Relaxed point defects in Y4Pd3Al (Pmm2)

Each is one defect in a periodic cell, named by the atoms that it adds and removes. Nearby atoms may have rearranged, and its site needn't be the most stable one. Unless it was free, the lattice is the bulk crystal's, which may come from another functional.

One interstitial H atom (Al2HPd6Y8), relaxed in r2SCAN with the lattice free:
17
Lattice="0.0001 -4.4862 -10.9689 -3.7359 0 10.9689 0.0001 0 -21.9377" pbc="T T T"
Y -1.848 -0.018 -16.312
Pd -3.716 -2.261 -15.7
Y -1.852 -2.261 -13.337
H -3.716 -2.261 -12.092
Y -3.716 -4.187 -10.954
Y -3.716 -0.336 -10.954
Al -1.415 -2.261 -10.13
Pd -1.848 -0.018 -8.534
Y -3.716 -2.261 -7.801
Y -1.848 -0.018 -5.343
Pd -3.716 -2.261 -4.88
Pd -3.716 -4.442 -3.035
Pd -3.716 -0.081 -3.035
Y -1.845 -2.261 -2.369
Al -2.282 -2.261 0.839
Pd -1.848 -0.018 2.434
Y -3.716 -2.261 3.4
